Relaxed structures: P6/mmm NbAu2(10-10) on F-43m InSb(111)B

6 cells of NbAu2(10-10) on 4 of InSb(111)B, with [1-219] along [10-1]; the film is strained by −0.8% and −2.5% in the plane and +1.5% along its normal. The learned potential PET-MAD placed the film on the substrate, for up to three pairs of terminations. DFT then relaxed up to 6 Å on each side of the interface, with the rest of the substrate held and the rest of the film rigid, and the same atoms of each slab alone.

The interface (36 Au, 24 In, 18 Nb and 24 Sb atoms), relaxed in r2SCAN+rVV10:
102
Lattice="9.2313 0 0 4.6157 7.9946 0 0 0 48" pbc="T T F"
Sb 9.257 1.177 6.837
In 1.951 1.488 8.915
In 7.332 1.479 8.921
In 4.613 5.101 9.868
Sb 4.632 2.337 9.984
In 9.226 5.606 9.989
Sb 6.775 6.866 10.249
Sb 11.684 6.864 10.246
Sb 9.253 2.9 10.416
In 4.616 2.665 13.119
In 9.231 2.665 13.119
In 6.923 6.662 13.119
In 11.539 6.662 13.119
Sb 0 0 14.061
Sb 4.616 0 14.061
Sb 2.308 3.997 14.061
Sb 6.923 3.997 14.061
In 0 0 16.888
In 4.616 0 16.888
In 2.308 3.997 16.888
In 6.923 3.997 16.888
Sb 2.308 1.332 17.83
Sb 6.923 1.332 17.83
Sb 4.616 5.33 17.83
Sb 9.231 5.33 17.83
In 2.308 1.332 20.657
In 6.923 1.332 20.657
In 4.616 5.33 20.657
In 9.231 5.33 20.657
Sb 4.616 2.665 21.599
Sb 9.231 2.665 21.599
Sb 6.923 6.662 21.599
Sb 11.539 6.662 21.599
In 4.558 2.712 24.409
In 9.291 2.72 24.411
In 6.889 6.776 24.412
In 11.724 6.659 24.498
Sb 6.926 4.055 25.231
Sb 4.688 0.014 25.264
Sb 2.311 3.979 25.547
Sb 0.102 0.157 25.565
Sb 4.12 5.776 27.938
In 4.207 0.395 27.96
In 6.616 4.267 27.976
In 2.729 3.207 28.432
In 1.04 0.227 28.476
Sb 7.459 1.307 28.933
Sb 9.623 5.083 28.921
Nb 3.001 1.109 30.428
Nb 9.861 2.466 30.493
Nb 5.25 5.102 30.493
Nb 12.197 6.426 30.456
Nb 9.918 7.763 30.545
Nb 7.535 3.794 30.576
Au 5.26 2.452 31.608
Au 2.97 3.783 31.605
Au 7.566 6.455 31.583
Au 5.273 7.768 31.565
Au 7.587 1.102 31.725
Au 9.895 5.122 31.713
Au 4.106 0.451 33.102
Au 1.8 1.774 33.088
Au 8.739 3.119 33.134
Au 6.421 4.458 33.122
Au 4.114 5.794 33.105
Au 11.035 7.116 33.141
Nb 8.736 0.456 34.422
Nb 6.411 1.796 34.421
Nb 4.112 3.116 34.424
Nb 11.042 4.45 34.414
Nb 8.719 5.789 34.421
Nb 6.431 7.12 34.427
Au 4.113 0.459 35.807
Au 1.805 1.791 35.807
Au 8.729 3.124 35.807
Au 6.421 4.456 35.807
Au 4.113 5.788 35.807
Au 11.037 7.121 35.807
Au 7.577 1.124 37.132
Au 5.269 2.457 37.132
Au 2.961 3.789 37.132
Au 9.884 5.122 37.132
Au 7.577 6.454 37.132
Au 5.269 7.787 37.132
Nb 2.967 1.128 38.53
Nb 9.891 2.46 38.53
Nb 7.583 3.793 38.53
Nb 5.275 5.125 38.53
Nb 12.199 6.458 38.53
Nb 9.891 7.79 38.53
Au 7.579 1.123 39.829
Au 5.271 2.456 39.829
Au 2.963 3.788 39.829
Au 9.887 5.121 39.829
Au 7.579 6.453 39.829
Au 5.271 7.786 39.829
Au 4.109 0.462 41.226
Au 1.801 1.794 41.226
Au 8.725 3.127 41.226
Au 6.417 4.459 41.226
Au 4.109 5.791 41.226
Au 11.033 7.124 41.226

The slab of F-43m InSb(111)B alone (24 In and 24 Sb atoms), relaxed in r2SCAN+rVV10:
48
Lattice="9.2313 0 0 4.6157 7.9946 0 0 0 35.84" pbc="T T F"
Sb 9.257 1.177 6.62
In 1.951 1.488 8.697
In 7.332 1.479 8.703
In 4.613 5.101 9.65
Sb 4.632 2.337 9.766
In 9.226 5.606 9.771
Sb 6.775 6.866 10.031
Sb 11.684 6.864 10.029
Sb 9.253 2.9 10.198
In 4.616 2.665 12.902
In 9.231 2.665 12.902
In 6.923 6.662 12.902
In 11.539 6.662 12.902
Sb 0 0 13.844
Sb 4.616 0 13.844
Sb 2.308 3.997 13.844
Sb 6.923 3.997 13.844
In 0 0 16.671
In 4.616 0 16.671
In 2.308 3.997 16.671
In 6.923 3.997 16.671
Sb 2.308 1.332 17.613
Sb 6.923 1.332 17.613
Sb 4.616 5.33 17.613
Sb 9.231 5.33 17.613
In 2.308 1.332 20.439
In 6.923 1.332 20.439
In 4.616 5.33 20.439
In 9.231 5.33 20.439
Sb 4.616 2.665 21.381
Sb 9.231 2.665 21.381
Sb 6.923 6.662 21.381
Sb 11.539 6.662 21.381
In 4.624 2.679 24.208
In 9.206 2.683 24.209
In 6.92 6.646 24.208
In 11.531 6.668 24.231
Sb 0.025 0.024 25.149
Sb 6.914 4.002 25.115
Sb 4.579 0.022 25.163
Sb 2.299 3.969 25.16
In 6.904 4.003 27.925
In 11.521 4.611 27.927
In 9.746 7.695 27.93
In 13.306 7.698 27.911
Sb 6.923 1.44 29.203
Sb 4.691 5.297 29.201
Sb 9.12 5.28 29.211

The strained slab of P6/mmm NbAu2(10-10) alone (36 Au and 18 Nb atoms), relaxed in r2SCAN+rVV10:
54
Lattice="9.2313 0 0 4.6157 7.9946 0 0 0 24" pbc="T T F"
Nb 3.002 1.247 6.675
Nb 9.929 2.577 6.675
Nb 7.617 3.912 6.675
Nb 5.313 5.243 6.675
Nb 12.233 6.578 6.675
Nb 9.93 7.908 6.675
Au 7.619 1.247 7.597
Au 5.311 2.579 7.596
Au 3.003 3.912 7.594
Au 9.927 5.243 7.593
Au 7.619 6.577 7.593
Au 5.311 7.908 7.596
Au 4.156 0.579 9.188
Au 1.849 1.913 9.188
Au 8.773 3.246 9.188
Au 6.465 4.578 9.188
Au 4.156 5.909 9.188
Au 11.079 7.241 9.188
Nb 8.772 0.58 10.496
Nb 6.464 1.912 10.495
Nb 4.156 3.244 10.496
Nb 11.08 4.577 10.496
Nb 8.771 5.909 10.496
Nb 6.464 7.242 10.495
Au 4.154 0.579 11.879
Au 1.846 1.912 11.879
Au 8.769 3.244 11.879
Au 6.461 4.577 11.879
Au 4.154 5.909 11.879
Au 11.077 7.241 11.879
Au 7.617 1.245 13.205
Au 5.309 2.577 13.205
Au 3.001 3.91 13.205
Au 9.925 5.242 13.205
Au 7.617 6.574 13.205
Au 5.309 7.907 13.205
Nb 3.007 1.248 14.603
Nb 9.931 2.581 14.603
Nb 7.623 3.913 14.603
Nb 5.315 5.246 14.603
Nb 12.239 6.578 14.603
Nb 9.931 7.91 14.603
Au 7.619 1.244 15.902
Au 5.311 2.576 15.902
Au 3.003 3.909 15.902
Au 9.927 5.241 15.902
Au 7.619 6.574 15.902
Au 5.311 7.906 15.902
Au 4.149 0.582 17.298
Au 1.841 1.915 17.298
Au 8.765 3.247 17.298
Au 6.457 4.579 17.298
Au 4.149 5.912 17.298
Au 11.073 7.244 17.298

The interface (36 Au, 24 In, 18 Nb and 24 Sb atoms), relaxed in r2SCAN+rVV10:
102
Lattice="9.2313 0 0 4.6157 7.9946 0 0 0 46.08" pbc="T T F"
Sb 6.93 1.707 7.044
In 11.543 4.199 7.009
Sb 4.948 5.13 7.041
Sb 8.914 5.137 7.039
In 9.426 7.881 7.009
In 13.656 7.874 7.006
Sb 2.312 1.319 7.083
In 2.308 1.333 9.946
In 6.924 1.344 9.893
In 4.626 5.324 9.89
In 9.221 5.323 9.889
Sb 4.616 2.665 10.876
Sb 9.231 2.665 10.876
Sb 6.923 6.662 10.876
Sb 11.539 6.662 10.876
In 4.616 2.665 13.703
In 9.231 2.665 13.703
In 6.923 6.662 13.703
In 11.539 6.662 13.703
Sb 0 0 14.645
Sb 4.616 0 14.645
Sb 2.308 3.997 14.645
Sb 6.923 3.997 14.645
In 0 0 17.471
In 4.616 0 17.471
In 2.308 3.997 17.471
In 6.923 3.997 17.471
Sb 2.308 1.332 18.413
Sb 6.923 1.332 18.413
Sb 4.616 5.33 18.413
Sb 9.231 5.33 18.413
In 2.308 1.332 21.24
In 6.923 1.332 21.24
In 4.616 5.33 21.24
In 9.231 5.33 21.24
Sb 9.255 2.655 21.852
Sb 11.547 6.658 22.032
Sb 4.574 2.605 22.425
Sb 6.952 6.75 22.404
In 9.341 2.615 24.571
Sb 6.827 4.114 24.558
In 11.702 6.564 24.776
In 4.666 2.526 25.636
In 7.078 6.772 25.599
Sb 9.123 0.155 25.924
Sb 11.371 4.007 25.916
Sb 9.861 7.599 26.661
In 7.702 3.403 27.129
Nb 3.326 3.318 28.437
Nb 8.021 6.129 28.418
Nb 5.668 7.366 28.43
Nb 7.876 0.62 28.471
Nb 5.553 1.861 28.452
Nb 10.266 4.765 28.468
Au 5.682 4.646 29.265
Au 10.239 2.031 29.385
Au 12.623 5.98 29.438
Au 3.295 0.686 29.58
Au 10.29 7.316 29.722
Au 7.964 3.346 29.764
Au 9.106 0.026 31.018
Au 4.511 2.741 31.025
Au 11.404 4.013 31.016
Au 6.749 6.616 31.022
Au 6.787 1.353 31.1
Au 9.091 5.354 31.103
Nb 2.184 1.349 32.344
Nb 4.483 0.017 32.367
Nb 9.106 2.684 32.374
Nb 6.787 4.016 32.397
Nb 4.485 5.347 32.368
Nb 11.415 6.68 32.368
Au 9.101 0.018 33.748
Au 6.793 1.35 33.748
Au 4.485 2.683 33.748
Au 11.409 4.015 33.748
Au 9.101 5.347 33.748
Au 6.793 6.68 33.748
Au 3.333 0.683 35.074
Au 10.257 2.016 35.074
Au 7.949 3.348 35.074
Au 5.641 4.681 35.074
Au 12.565 6.013 35.074
Au 10.257 7.345 35.074
Nb 7.955 0.687 36.471
Nb 5.647 2.019 36.471
Nb 3.339 3.352 36.471
Nb 10.263 4.684 36.471
Nb 7.955 6.016 36.471
Nb 5.647 7.349 36.471
Au 3.335 0.682 37.77
Au 10.259 2.015 37.77
Au 7.951 3.347 37.77
Au 5.643 4.68 37.77
Au 12.567 6.012 37.77
Au 10.259 7.345 37.77
Au 9.097 0.021 39.167
Au 6.789 1.353 39.167
Au 4.481 2.685 39.167
Au 11.405 4.018 39.167
Au 9.097 5.35 39.167
Au 6.789 6.683 39.167

The slab of F-43m InSb(111)B alone (24 In and 24 Sb atoms), relaxed in r2SCAN+rVV10:
48
Lattice="9.2313 0 0 4.6157 7.9946 0 0 0 33.6" pbc="T T F"
In 11.543 4.199 6.644
In 9.426 7.881 6.644
In 13.656 7.874 6.641
Sb 2.312 1.319 6.718
Sb 6.93 1.707 6.679
Sb 4.948 5.13 6.677
Sb 8.914 5.137 6.674
In 6.924 1.344 9.528
In 4.626 5.324 9.525
In 9.221 5.323 9.524
In 2.308 1.333 9.581
Sb 4.616 2.665 10.511
Sb 9.231 2.665 10.511
Sb 6.923 6.662 10.511
Sb 11.539 6.662 10.511
In 4.616 2.665 13.338
In 9.231 2.665 13.338
In 6.923 6.662 13.338
In 11.539 6.662 13.338
Sb 0 0 14.28
Sb 4.616 0 14.28
Sb 2.308 3.997 14.28
Sb 6.923 3.997 14.28
In 0 0 17.106
In 4.616 0 17.106
In 2.308 3.997 17.106
In 6.923 3.997 17.106
Sb 2.308 1.332 18.048
Sb 6.923 1.332 18.048
Sb 4.616 5.33 18.048
Sb 9.231 5.33 18.048
In 2.308 1.332 20.875
In 6.923 1.332 20.875
In 4.616 5.33 20.875
In 9.231 5.33 20.875
Sb 9.236 2.668 21.747
Sb 4.613 2.668 21.757
Sb 11.54 6.658 21.756
Sb 6.929 6.665 21.981
In 4.427 2.774 24.56
In 9.39 2.761 24.551
In 11.534 6.45 24.558
In 6.937 6.668 24.955
Sb 4.752 0.083 25.497
Sb 9.11 0.058 25.495
Sb 6.91 3.863 25.506
Sb 11.519 3.99 25.929
In 6.947 1.34 27

The interface (36 Au, 24 In, 18 Nb and 24 Sb atoms), relaxed in r2SCAN+rVV10:
102
Lattice="9.2313 0 0 4.6157 7.9946 0 0 0 48" pbc="T T F"
Sb 9.257 1.177 6.748
In 1.951 1.488 8.825
In 7.332 1.479 8.831
In 4.613 5.101 9.778
Sb 4.632 2.337 9.894
In 9.226 5.606 9.899
Sb 6.775 6.866 10.159
Sb 11.684 6.864 10.157
Sb 9.253 2.9 10.326
In 4.616 2.665 13.03
In 9.231 2.665 13.03
In 6.923 6.662 13.03
In 11.539 6.662 13.03
Sb 0 0 13.972
Sb 4.616 0 13.972
Sb 2.308 3.997 13.972
Sb 6.923 3.997 13.972
In 0 0 16.799
In 4.616 0 16.799
In 2.308 3.997 16.799
In 6.923 3.997 16.799
Sb 2.308 1.332 17.741
Sb 6.923 1.332 17.741
Sb 4.616 5.33 17.741
Sb 9.231 5.33 17.741
In 2.308 1.332 20.567
In 6.923 1.332 20.567
In 4.616 5.33 20.567
In 9.231 5.33 20.567
Sb 4.616 2.665 21.509
Sb 9.231 2.665 21.509
Sb 6.923 6.662 21.509
Sb 11.539 6.662 21.509
In 9.29 2.564 24.328
In 4.568 2.703 24.337
In 6.911 6.735 24.316
In 11.488 6.639 24.363
Sb 6.968 4.021 25.141
Sb 4.605 0.048 25.325
Sb 11.508 3.952 25.367
Sb 13.786 7.927 25.351
In 7.134 4.939 27.774
In 2.349 2.491 27.863
In 8.84 7.665 28.145
In 0.279 0.386 28.212
Sb 7.297 2.093 29.135
Sb 10.84 5.457 29.123
Sb 4.578 4.046 29.262
Au 6.639 6.838 29.614
Au 3.489 1.429 30.332
Au 13.081 6.793 30.34
Au 5.895 0.086 30.411
Au 10.355 2.857 30.411
Au 8.073 4.477 30.421
Nb 5.835 2.839 31.814
Nb 1.231 0.251 31.892
Nb 8.162 1.539 31.861
Nb 3.486 4.157 31.88
Nb 10.435 5.564 31.922
Nb 8.153 6.916 31.96
Au 5.821 5.519 32.901
Au 5.848 0.222 33.138
Au 3.523 1.555 33.13
Au 8.123 4.217 33.125
Au 12.772 6.862 33.084
Au 10.432 2.884 33.162
Au 9.274 0.862 34.53
Au 6.984 2.222 34.51
Au 4.701 3.581 34.489
Au 11.612 4.889 34.526
Au 9.289 6.212 34.54
Au 6.951 7.498 34.496
Nb 4.673 0.878 35.865
Nb 2.366 2.211 35.865
Nb 9.289 3.543 35.865
Nb 6.981 4.876 35.865
Nb 4.673 6.208 35.865
Nb 11.597 7.54 35.865
Au 9.288 0.877 37.206
Au 6.98 2.209 37.206
Au 4.672 3.542 37.206
Au 11.596 4.874 37.206
Au 9.288 6.207 37.206
Au 6.98 7.539 37.206
Au 5.828 0.21 38.561
Au 3.521 1.542 38.561
Au 10.444 2.875 38.561
Au 8.136 4.207 38.561
Au 5.828 5.54 38.561
Au 12.752 6.872 38.561
Nb 1.214 0.21 39.923
Nb 8.137 1.542 39.923
Nb 5.83 2.875 39.923
Nb 3.522 4.207 39.923
Nb 10.445 5.54 39.923
Nb 8.138 6.872 39.923
Au 5.83 0.207 41.303
Au 3.522 1.539 41.303
Au 10.446 2.872 41.303
Au 8.138 4.204 41.303
Au 5.83 5.537 41.303
Au 12.753 6.869 41.303

The strained slab of P6/mmm NbAu2(10-10) alone (36 Au and 18 Nb atoms), relaxed in r2SCAN+rVV10:
54
Lattice="9.2313 0 0 4.6157 7.9946 0 0 0 24" pbc="T T F"
Au 5.829 0.201 6.504
Au 3.52 1.532 6.504
Au 10.446 2.868 6.504
Au 8.137 4.199 6.504
Au 5.827 5.528 6.504
Au 12.755 6.867 6.504
Nb 1.211 0.203 7.949
Nb 8.133 1.536 7.948
Nb 5.826 2.868 7.949
Nb 3.518 4.201 7.949
Nb 10.441 5.533 7.948
Nb 8.133 6.866 7.949
Au 5.826 0.204 9.264
Au 3.518 1.536 9.264
Au 10.441 2.868 9.263
Au 8.133 4.201 9.264
Au 5.826 5.534 9.264
Au 12.749 6.865 9.263
Au 9.287 0.87 10.645
Au 6.979 2.203 10.645
Au 4.672 3.535 10.646
Au 11.595 4.867 10.645
Au 9.287 6.2 10.645
Au 6.979 7.533 10.646
Nb 4.671 0.87 12.004
Nb 2.364 2.203 12.004
Nb 9.287 3.535 12.004
Nb 6.979 4.867 12.004
Nb 4.671 6.2 12.004
Nb 11.595 7.532 12.004
Au 9.286 0.869 13.345
Au 6.978 2.201 13.345
Au 4.67 3.534 13.345
Au 11.593 4.866 13.345
Au 9.286 6.198 13.345
Au 6.978 7.531 13.345
Au 5.826 0.202 14.7
Au 3.518 1.534 14.7
Au 10.442 2.866 14.7
Au 8.134 4.199 14.7
Au 5.826 5.531 14.7
Au 12.75 6.864 14.7
Nb 1.212 0.202 16.062
Nb 8.135 1.534 16.062
Nb 5.827 2.867 16.062
Nb 3.52 4.199 16.062
Nb 10.443 5.532 16.062
Nb 8.135 6.864 16.062
Au 5.828 0.199 17.442
Au 3.52 1.531 17.442
Au 10.443 2.864 17.442
Au 8.136 4.196 17.442
Au 5.828 5.529 17.442
Au 12.751 6.861 17.442
